Relaxed structures: amorphous Tb0.9Hf0.1O1.55 on GaN

The learned potential PET-MAD made the insulator by melting and quenching. DFT then relaxed each cell, the stacks only partly.

A periodic stack with two interfaces, and hydrogen caps where the channel is cut (Ga120H18Hf4N120O71Tb36), relaxed in r2SCAN:
369
Lattice="9.5674 5.5237 0 -9.5674 5.5237 0 0 0 45.4393" pbc="T T T"
Ga -1.609 2.784 0.045
Ga 3.194 5.52 0.025
Ga 6.344 5.56 -0.004
Ga 4.703 8.295 0.021
Ga -6.394 5.526 0.052
Ga 0.001 5.522 0.386
N 0.008 1.854 0.599
N 4.784 4.566 0.615
N 7.956 4.626 0.614
N -3.201 7.356 0.644
N 1.551 10.129 0.617
N -3.222 1.878 0.655
N 3.186 1.85 0.651
N -4.798 4.604 0.668
N -1.626 4.634 0.673
N 1.592 4.58 0.66
N 3.142 7.346 0.688
N -0.026 7.377 0.66
Ga 0.008 1.836 2.558
Ga 3.193 1.845 2.582
Ga -7.983 4.608 2.568
Ga -4.786 4.602 2.596
Ga -1.621 4.599 2.638
Ga 1.616 4.585 2.628
Ga 4.791 4.591 2.569
Ga 7.974 4.613 2.563
Ga -3.196 7.366 2.577
Ga -0.002 7.393 2.628
Ga 3.184 7.365 2.604
Ga 6.369 7.367 2.59
N 0 0 3.237
N -4.784 2.762 3.237
N -1.595 2.762 3.237
N 1.595 2.762 3.237
N 4.784 2.762 3.237
N -6.378 5.524 3.237
N -3.189 5.524 3.237
N 0 5.524 3.237
N 3.189 5.524 3.237
N 6.378 5.524 3.237
N -1.595 8.286 3.237
N 1.595 8.286 3.237
Ga 0 0 5.194
Ga -4.784 2.762 5.194
Ga -1.595 2.762 5.194
Ga 1.595 2.762 5.194
Ga 4.784 2.762 5.194
Ga -6.378 5.524 5.194
Ga -3.189 5.524 5.194
Ga 0 5.524 5.194
Ga 3.189 5.524 5.194
Ga 6.378 5.524 5.194
Ga -1.595 8.286 5.194
Ga 1.595 8.286 5.194
N -3.189 1.841 5.835
N 0 1.841 5.835
N 3.189 1.841 5.835
N -7.973 4.603 5.835
N -4.784 4.603 5.835
N -1.595 4.603 5.835
N 1.595 4.603 5.835
N 4.784 4.603 5.835
N 7.973 4.603 5.835
N -3.189 7.365 5.835
N 0 7.365 5.835
N 3.189 7.365 5.835
Ga -3.189 1.841 7.792
Ga 0 1.841 7.792
Ga 3.189 1.841 7.792
Ga -7.973 4.603 7.792
Ga -4.784 4.603 7.792
Ga -1.595 4.603 7.792
Ga 1.595 4.603 7.792
Ga 4.784 4.603 7.792
Ga 7.973 4.603 7.792
Ga -3.189 7.365 7.792
Ga 0 7.365 7.792
Ga 3.189 7.365 7.792
N 0 0 8.432
N -4.784 2.762 8.432
N -1.595 2.762 8.432
N 1.595 2.762 8.432
N 4.784 2.762 8.432
N -6.378 5.524 8.432
N -3.189 5.524 8.432
N 0 5.524 8.432
N 3.189 5.524 8.432
N 6.378 5.524 8.432
N -1.595 8.286 8.432
N 1.595 8.286 8.432
Ga 0 0 10.389
Ga -4.784 2.762 10.389
Ga -1.595 2.762 10.389
Ga 1.595 2.762 10.389
Ga 4.784 2.762 10.389
Ga -6.378 5.524 10.389
Ga -3.189 5.524 10.389
Ga 0 5.524 10.389
Ga 3.189 5.524 10.389
Ga 6.378 5.524 10.389
Ga -1.595 8.286 10.389
Ga 1.595 8.286 10.389
N -3.189 1.841 11.029
N 0 1.841 11.029
N 3.189 1.841 11.029
N -7.973 4.603 11.029
N -4.784 4.603 11.029
N -1.595 4.603 11.029
N 1.595 4.603 11.029
N 4.784 4.603 11.029
N 7.973 4.603 11.029
N -3.189 7.365 11.029
N 0 7.365 11.029
N 3.189 7.365 11.029
H -3.189 1.841 12.049
H 0 1.841 12.049
H 3.189 1.841 12.049
H -7.973 4.603 12.049
H -1.595 4.603 12.049
H 4.784 4.603 12.049
H -3.189 7.365 12.049
H 0 7.365 12.049
H 3.189 7.365 12.049
H -3.189 1.841 16.009
H 0 1.841 16.009
H 3.189 1.841 16.009
H -7.973 4.603 16.009
H -1.595 4.603 16.009
H 4.784 4.603 16.009
H -3.189 7.365 16.009
H 0 7.365 16.009
H 3.189 7.365 16.009
N -3.189 1.841 17.029
N 0 1.841 17.029
N 3.189 1.841 17.029
N -7.973 4.603 17.029
N -4.784 4.603 17.029
N -1.595 4.603 17.029
N 1.595 4.603 17.029
N 4.784 4.603 17.029
N 7.973 4.603 17.029
N -3.189 7.365 17.029
N 0 7.365 17.029
N 3.189 7.365 17.029
Ga 0 0 17.669
Ga -4.784 2.762 17.669
Ga -1.595 2.762 17.669
Ga 1.595 2.762 17.669
Ga 4.784 2.762 17.669
Ga -6.378 5.524 17.669
Ga -3.189 5.524 17.669
Ga 0 5.524 17.669
Ga 3.189 5.524 17.669
Ga 6.378 5.524 17.669
Ga -1.595 8.286 17.669
Ga 1.595 8.286 17.669
N 0 0 19.626
N -4.784 2.762 19.626
N -1.595 2.762 19.626
N 1.595 2.762 19.626
N 4.784 2.762 19.626
N -6.378 5.524 19.626
N -3.189 5.524 19.626
N 0 5.524 19.626
N 3.189 5.524 19.626
N 6.378 5.524 19.626
N -1.595 8.286 19.626
N 1.595 8.286 19.626
Ga -3.189 1.841 20.266
Ga 0 1.841 20.266
Ga 3.189 1.841 20.266
Ga -7.973 4.603 20.266
Ga -4.784 4.603 20.266
Ga -1.595 4.603 20.266
Ga 1.595 4.603 20.266
Ga 4.784 4.603 20.266
Ga 7.973 4.603 20.266
Ga -3.189 7.365 20.266
Ga 0 7.365 20.266
Ga 3.189 7.365 20.266
N -3.189 1.841 22.223
N 0 1.841 22.223
N 3.189 1.841 22.223
N -7.973 4.603 22.223
N -4.784 4.603 22.223
N -1.595 4.603 22.223
N 1.595 4.603 22.223
N 4.784 4.603 22.223
N 7.973 4.603 22.223
N -3.189 7.365 22.223
N 0 7.365 22.223
N 3.189 7.365 22.223
Ga 0 0 22.863
Ga -4.784 2.762 22.863
Ga -1.595 2.762 22.863
Ga 1.595 2.762 22.863
Ga 4.784 2.762 22.863
Ga -6.378 5.524 22.863
Ga -3.189 5.524 22.863
Ga 0 5.524 22.863
Ga 3.189 5.524 22.863
Ga 6.378 5.524 22.863
Ga -1.595 8.286 22.863
Ga 1.595 8.286 22.863
N 0 0 24.82
N -4.784 2.762 24.82
N -1.595 2.762 24.82
N 1.595 2.762 24.82
N 4.784 2.762 24.82
N -6.378 5.524 24.82
N -3.189 5.524 24.82
N 0 5.524 24.82
N 3.189 5.524 24.82
N 6.378 5.524 24.82
N -1.595 8.286 24.82
N 1.595 8.286 24.82
Ga 0.006 1.873 25.427
Ga 7.951 4.59 25.418
Ga 1.617 10.109 25.409
Ga -3.192 1.85 25.481
Ga -4.783 4.602 25.475
Ga -1.588 4.61 25.479
Ga 1.592 4.615 25.48
Ga 4.772 4.592 25.491
Ga -6.365 7.366 25.459
Ga -3.19 7.361 25.472
Ga 0.003 7.358 25.491
Ga 3.196 7.368 25.495
N -3.174 1.856 27.428
N 0.048 1.864 27.408
N -4.798 4.612 27.416
N -1.572 4.593 27.417
N 1.595 4.621 27.42
N 4.776 4.573 27.45
N 7.965 4.609 27.398
N -6.323 7.354 27.372
N -3.144 7.351 27.407
N 0.01 7.352 27.435
N 3.211 7.385 27.449
N 1.59 10.104 27.353
Ga 0.012 0.008 27.648
Ga 1.695 2.77 28.039
Ga -6.409 5.531 28.037
Ga -3.181 5.5 28.037
Ga 6.359 5.537 28.028
Ga -4.769 2.8 28.116
Ga -1.569 2.764 28.078
Ga 0.006 5.51 28.13
Ga 3.18 5.534 28.081
Ga -4.733 8.226 28.117
Ga -1.571 8.282 28.056
Ga 1.597 8.285 28.11
O 1.979 2.85 29.817
O -6.726 5.519 29.813
O -1.353 2.753 29.888
O -3.187 5.377 29.871
O 6.343 5.476 29.86
O 3.161 5.629 29.937
O -4.58 7.997 29.945
O -1.618 8.428 29.899
O 1.477 8.413 29.903
O -4.583 2.853 29.958
O -0.026 5.538 29.998
Tb -1.732 6.519 31.12
Tb 4.793 6.56 31.116
Tb 0.377 3.213 31.237
Tb 3.563 3.645 31.177
Tb -5.077 5.991 31.161
Tb -2.868 3.458 31.275
Hf 7.069 4.176 31.252
Tb -8.288 4.787 31.285
Tb 1.496 6.697 31.317
O 8.564 5 32.147
O 1.834 4.509 32.217
O 0.897 1.358 32.328
O 5.361 4.591 32.358
O -6.482 4.941 32.535
O -3.257 5.35 32.474
O -2.306 8.124 32.505
O 6.251 7.247 32.578
O -5.528 7.589 32.636
O 1.09 8.559 32.567
O 3.322 6.799 32.809
O -1.184 3.326 32.854
O -0.308 6.167 32.873
Tb -1.109 1.216 33.614
Tb -7.181 6.847 34.029
Tb -0.529 8.229 34.027
Tb 2.89 8.743 33.951
Tb -3.878 8.097 34.06
Tb -1.959 4.904 34.231
Tb 1.584 5.321 34.249
Tb 5.151 6.313 34.391
O 2.155 3.334 35.01
O -2.128 6.997 35.069
O 0.401 1.273 35.235
O 1.282 7.579 35.219
O -7.029 4.972 35.27
O -4.955 2.901 35.353
O 7.043 6.927 35.356
O 5.735 4.288 35.473
O -0.188 4.918 35.62
O 3.37 5.709 35.583
O -5.251 7.169 35.554
O -1.043 9.749 35.603
O -3.03 4.72 36.402
Tb -5.2 5.195 36.436
Tb 3.778 3.724 36.526
Tb 0.557 3.024 36.637
Tb 0.801 10.537 36.614
Tb -3.244 2.507 37.016
Hf 7.102 4.365 37.137
Tb -1.455 6.148 37.063
Tb 2.26 6.907 37.123
O 2.058 4.412 37.768
O 1.28 1.284 38.006
O -1.187 3.084 38.034
O -2.151 8.036 38.007
O 1.86 8.967 37.967
O 4.256 7.459 38.122
O 5.219 3.969 38.235
O 6.759 6.153 38.221
O -0.728 10.273 38.231
O -5.755 5.594 38.508
O 0.332 6.524 38.454
Tb -0.789 1.213 39.242
Tb 0.092 8.569 39.375
Tb -6.056 3.516 39.549
Tb 4.938 5.821 39.576
Tb 1.06 4.785 39.764
Hf -7.144 6.557 39.76
Tb -3.551 8.069 39.865
O 1.197 2.634 40.385
O -8.708 5.444 40.45
O 2.925 5.384 40.718
O -5.658 7.599 40.841
O 1.811 8.33 40.824
O 4.739 7.65 40.923
O -1.512 8.301 40.902
O -3.344 6.181 41.042
O 5.668 4.346 41.134
O -6.162 5.131 41.143
O -1.678 1.254 41.276
O -0.215 4.812 41.624
Tb 0.007 2.599 42.309
Tb 3.499 3.786 42.256
Tb 7.618 4.571 42.314
Tb -1.582 6.438 42.264
Tb 2.975 7.123 42.333
Hf -4.894 6.207 42.392
Tb 1.626 10.081 42.426
Tb -3.301 2.189 42.562
O -0.071 0.081 43.466
O 1.771 2.838 43.53
O -4.817 7.962 43.521
O -3.291 5.55 43.568
O 6.338 5.773 43.619
O 1.497 8.205 43.607
O -1.635 8.271 43.611
O -1.626 3.048 43.686
O 3.142 5.416 43.663
O -6.359 5.508 43.671
O 4.466 8.213 43.658
Ga -0.033 0.018 45.333
Ga 1.627 2.748 45.359
Ga -3.235 5.526 45.412
Ga -4.781 8.237 45.373
Ga -1.632 8.299 45.419
Ga 1.578 8.274 45.423

A periodic stack with two interfaces, and hydrogen caps where the channel is cut (Ga120H18Hf4N120O71Tb36), relaxed in r2SCAN:
369
Lattice="9.5674 5.5237 0 -9.5674 5.5237 0 0 0 46.5634" pbc="T T T"
Ga -1.591 2.778 0.031
Ga 6.431 5.502 0.028
Ga -3.211 5.562 0.003
Ga 4.836 8.19 0.038
Ga 0.029 11.026 0.003
Ga 4.705 2.781 0.149
Ga -6.343 5.461 0.064
Ga -1.546 8.299 0.067
Ga 1.667 8.252 0.065
N 1.593 4.569 0.524
N -0.003 1.832 0.632
N -4.745 4.538 0.636
N -1.592 4.635 0.611
N 0.034 7.331 0.625
N -3.136 1.811 0.679
N 4.799 4.641 0.671
N -6.42 7.302 0.689
N 3.233 7.309 0.681
N -3.194 7.408 0.654
N -1.553 10.127 0.67
N 1.603 10.097 0.668
Ga 1.592 4.6 2.534
Ga -3.181 1.838 2.608
Ga 0.002 1.841 2.581
Ga 3.174 1.832 2.617
Ga -4.776 4.592 2.593
Ga -1.589 4.611 2.569
Ga 4.784 4.62 2.604
Ga 7.979 4.608 2.607
Ga -3.187 7.371 2.603
Ga 0.007 7.354 2.581
Ga 3.197 7.353 2.606
Ga 1.591 10.124 2.604
N 0 0 3.237
N -4.784 2.762 3.237
N -1.595 2.762 3.237
N 1.595 2.762 3.237
N 4.784 2.762 3.237
N -6.378 5.524 3.237
N -3.189 5.524 3.237
N 0 5.524 3.237
N 3.189 5.524 3.237
N 6.378 5.524 3.237
N -1.595 8.286 3.237
N 1.595 8.286 3.237
Ga 0 0 5.194
Ga -4.784 2.762 5.194
Ga -1.595 2.762 5.194
Ga 1.595 2.762 5.194
Ga 4.784 2.762 5.194
Ga -6.378 5.524 5.194
Ga -3.189 5.524 5.194
Ga 0 5.524 5.194
Ga 3.189 5.524 5.194
Ga 6.378 5.524 5.194
Ga -1.595 8.286 5.194
Ga 1.595 8.286 5.194
N -3.189 1.841 5.834
N 0 1.841 5.834
N 3.189 1.841 5.834
N -7.973 4.603 5.834
N -4.784 4.603 5.834
N -1.595 4.603 5.834
N 1.595 4.603 5.834
N 4.784 4.603 5.834
N 7.973 4.603 5.834
N -3.189 7.365 5.834
N 0 7.365 5.834
N 3.189 7.365 5.834
Ga -3.189 1.841 7.791
Ga 0 1.841 7.791
Ga 3.189 1.841 7.791
Ga -7.973 4.603 7.791
Ga -4.784 4.603 7.791
Ga -1.595 4.603 7.791
Ga 1.595 4.603 7.791
Ga 4.784 4.603 7.791
Ga 7.973 4.603 7.791
Ga -3.189 7.365 7.791
Ga 0 7.365 7.791
Ga 3.189 7.365 7.791
N 0 0 8.432
N -4.784 2.762 8.432
N -1.595 2.762 8.432
N 1.595 2.762 8.432
N 4.784 2.762 8.432
N -6.378 5.524 8.432
N -3.189 5.524 8.432
N 0 5.524 8.432
N 3.189 5.524 8.432
N 6.378 5.524 8.432
N -1.595 8.286 8.432
N 1.595 8.286 8.432
Ga 0 0 10.389
Ga -4.784 2.762 10.389
Ga -1.595 2.762 10.389
Ga 1.595 2.762 10.389
Ga 4.784 2.762 10.389
Ga -6.378 5.524 10.389
Ga -3.189 5.524 10.389
Ga 0 5.524 10.389
Ga 3.189 5.524 10.389
Ga 6.378 5.524 10.389
Ga -1.595 8.286 10.389
Ga 1.595 8.286 10.389
N -3.189 1.841 11.029
N 0 1.841 11.029
N 3.189 1.841 11.029
N -7.973 4.603 11.029
N -4.784 4.603 11.029
N -1.595 4.603 11.029
N 1.595 4.603 11.029
N 4.784 4.603 11.029
N 7.973 4.603 11.029
N -3.189 7.365 11.029
N 0 7.365 11.029
N 3.189 7.365 11.029
H -3.189 1.841 12.049
H 0 1.841 12.049
H 3.189 1.841 12.049
H -7.973 4.603 12.049
H -1.595 4.603 12.049
H 4.784 4.603 12.049
H -3.189 7.365 12.049
H 0 7.365 12.049
H 3.189 7.365 12.049
H -3.189 1.841 16.009
H 0 1.841 16.009
H 3.189 1.841 16.009
H -7.973 4.603 16.009
H -1.595 4.603 16.009
H 4.784 4.603 16.009
H -3.189 7.365 16.009
H 0 7.365 16.009
H 3.189 7.365 16.009
N -3.189 1.841 17.029
N 0 1.841 17.029
N 3.189 1.841 17.029
N -7.973 4.603 17.029
N -4.784 4.603 17.029
N -1.595 4.603 17.029
N 1.595 4.603 17.029
N 4.784 4.603 17.029
N 7.973 4.603 17.029
N -3.189 7.365 17.029
N 0 7.365 17.029
N 3.189 7.365 17.029
Ga 0 0 17.669
Ga -4.784 2.762 17.669
Ga -1.595 2.762 17.669
Ga 1.595 2.762 17.669
Ga 4.784 2.762 17.669
Ga -6.378 5.524 17.669
Ga -3.189 5.524 17.669
Ga 0 5.524 17.669
Ga 3.189 5.524 17.669
Ga 6.378 5.524 17.669
Ga -1.595 8.286 17.669
Ga 1.595 8.286 17.669
N 0 0 19.626
N -4.784 2.762 19.626
N -1.595 2.762 19.626
N 1.595 2.762 19.626
N 4.784 2.762 19.626
N -6.378 5.524 19.626
N -3.189 5.524 19.626
N 0 5.524 19.626
N 3.189 5.524 19.626
N 6.378 5.524 19.626
N -1.595 8.286 19.626
N 1.595 8.286 19.626
Ga -3.189 1.841 20.266
Ga 0 1.841 20.266
Ga 3.189 1.841 20.266
Ga -7.973 4.603 20.266
Ga -4.784 4.603 20.266
Ga -1.595 4.603 20.266
Ga 1.595 4.603 20.266
Ga 4.784 4.603 20.266
Ga 7.973 4.603 20.266
Ga -3.189 7.365 20.266
Ga 0 7.365 20.266
Ga 3.189 7.365 20.266
N -3.189 1.841 22.223
N 0 1.841 22.223
N 3.189 1.841 22.223
N -7.973 4.603 22.223
N -4.784 4.603 22.223
N -1.595 4.603 22.223
N 1.595 4.603 22.223
N 4.784 4.603 22.223
N 7.973 4.603 22.223
N -3.189 7.365 22.223
N 0 7.365 22.223
N 3.189 7.365 22.223
Ga 0 0 22.863
Ga -4.784 2.762 22.863
Ga -1.595 2.762 22.863
Ga 1.595 2.762 22.863
Ga 4.784 2.762 22.863
Ga -6.378 5.524 22.863
Ga -3.189 5.524 22.863
Ga 0 5.524 22.863
Ga 3.189 5.524 22.863
Ga 6.378 5.524 22.863
Ga -1.595 8.286 22.863
Ga 1.595 8.286 22.863
N 0 0 24.82
N -4.784 2.762 24.82
N -1.595 2.762 24.82
N 1.595 2.762 24.82
N 4.784 2.762 24.82
N -6.378 5.524 24.82
N -3.189 5.524 24.82
N 0 5.524 24.82
N 3.189 5.524 24.82
N 6.378 5.524 24.82
N -1.595 8.286 24.82
N 1.595 8.286 24.82
Ga -3.189 1.849 25.435
Ga -4.806 4.602 25.395
Ga -1.566 4.593 25.433
Ga -3.185 7.402 25.439
Ga 0.008 1.839 25.468
Ga 3.179 1.857 25.467
Ga 1.595 4.604 25.496
Ga 4.772 4.595 25.475
Ga 7.96 4.604 25.483
Ga 0.001 7.372 25.509
Ga 3.2 7.363 25.51
Ga 1.576 10.114 25.452
N -3.187 1.912 27.343
N -4.829 4.7 27.34
N -0.008 1.843 27.406
N 3.131 1.878 27.4
N 4.735 4.542 27.411
N -1.572 4.619 27.427
N 1.567 4.623 27.447
N 7.881 4.624 27.421
N -3.171 7.399 27.415
N 1.522 10.094 27.382
N 0.001 7.396 27.464
N 3.273 7.387 27.486
Ga -3.182 5.548 27.663
Ga -6.496 5.556 27.943
Ga -1.603 2.753 28.015
Ga 9.499 5.508 28.029
Ga 6.26 5.577 27.997
Ga 1.546 2.776 28.115
Ga -4.686 2.894 28.069
Ga 3.187 5.5 28.115
Ga 0.019 5.58 28.138
Ga -4.804 8.232 28.101
Ga 1.637 8.282 28.115
Ga -1.601 8.336 28.184
O -6.757 5.512 29.743
O 5.828 6.04 29.705
O -4.518 3.49 29.834
O 9.274 5.515 29.842
O -1.558 2.74 29.876
O -4.873 7.8 29.894
O 1.836 8.075 29.936
O 1.388 2.822 29.995
O 3.161 5.384 29.953
O -0.052 5.514 29.995
O -1.559 8.307 29.988
Tb 3.855 7.36 30.781
Tb -5.021 5.668 30.867
Tb 7.529 6.348 30.908
Hf -0.272 3.807 31.02
Tb 3.298 3.508 31.085
Tb 0.087 7.804 31.18
Tb -8.285 5.912 31.284
O -6.411 6.923 32.121
O -0.304 1.824 32.194
O -5.714 3.926 32.182
O -1.751 4.618 32.16
O 5.808 6.897 32.298
O 0.821 9.605 32.441
O 1.234 4.08 32.568
Tb -3.649 3.501 32.837
O 2.874 6.846 32.851
O 4.258 3.946 33.104
O -0.035 6.804 33.322
Hf 1.499 5.645 33.754
O -3.975 5.653 33.753
Tb 2.428 9.106 33.831
Tb 4.769 5.893 33.915
Tb -5.685 7.526 34.099
Tb 0.09 2.623 34.226
Tb -1.751 5.58 34.219
O -1.974 3.253 34.316
O -4.759 2.757 34.776
O -6.8 5.509 34.988
O 0.291 4.768 35.192
O 2.951 5.631 35.274
O 2.068 2.602 35.396
O -4.133 7.554 35.739
Tb -4.754 5.236 35.886
O 5.842 5.861 36.001
Tb -2.844 2.496 36.051
O 1.92 8.321 36.066
O -0.667 1.45 36.177
O -2.568 4.865 36.273
Tb 1.561 0.995 36.789
Tb 3.656 7.154 36.752
Tb 5.93 3.741 36.883
Tb 1.946 4.366 36.898
O -4.601 3.348 37.41
O -5.96 6.138 37.654
Tb 0.469 7.988 37.684
O -1.471 9.353 37.667
O 4.022 3.985 37.816
Tb 8.027 6.04 38.11
O 2.135 6.294 38.171
O 1.549 2.741 38.279
Tb -2.214 4.834 38.358
O -0.795 6.416 38.72
O -1.592 2.856 38.931
Tb -5.912 4.399 38.92
O 0.309 0.59 39.082
Tb 3.504 2.422 39.298
O 6.173 6.241 39.317
O 1.722 8.823 39.259
O -3.858 4.71 39.777
O -3.877 7.98 40.052
Tb 0.306 2.603 40.325
O -6.51 5.906 40.314
Tb 2.158 6.253 40.519
Tb -1.547 7.471 40.509
Tb -3.219 2.643 40.757
Tb 6.118 4.644 40.785
Tb 0.794 10.252 40.758
O 2.139 3.991 40.887
O -1.354 9.576 40.981
Tb -4.576 6.001 41.52
O 0.423 7.056 41.485
O -1.358 3.172 41.775
O 0.516 1.106 42.025
O 3.704 6.948 42.016
O 6.473 6.428 42.167
O -2.505 6.633 42.251
O -4.128 4.042 42.387
O 5.01 4.158 42.62
O 1.739 9.768 42.639
O -6.103 7.047 42.72
Tb 2.926 3.574 43.327
Tb -1.318 1.219 43.47
Tb -1.963 4.664 43.495
Tb 3.573 8.883 43.495
Hf 4.981 6.035 43.617
Hf -7.715 6.093 43.642
Tb 0.242 7.634 43.66
Tb -3.387 7.963 43.922
O -0.174 5.642 44.542
O 1.572 2.408 44.634
O 3.33 5.377 44.617
O 6.58 5.497 44.724
O -9.427 5.585 44.71
O -1.663 2.89 44.752
O -6.378 5.164 44.804
O -3.294 5.853 44.757
O 4.892 7.725 44.782
O 1.912 8.043 44.828
O -1.47 8.39 44.772
O 4.41 2.88 44.935
Ga -0.007 5.515 46.421
Ga 1.589 2.693 46.496
Ga 3.207 5.506 46.493
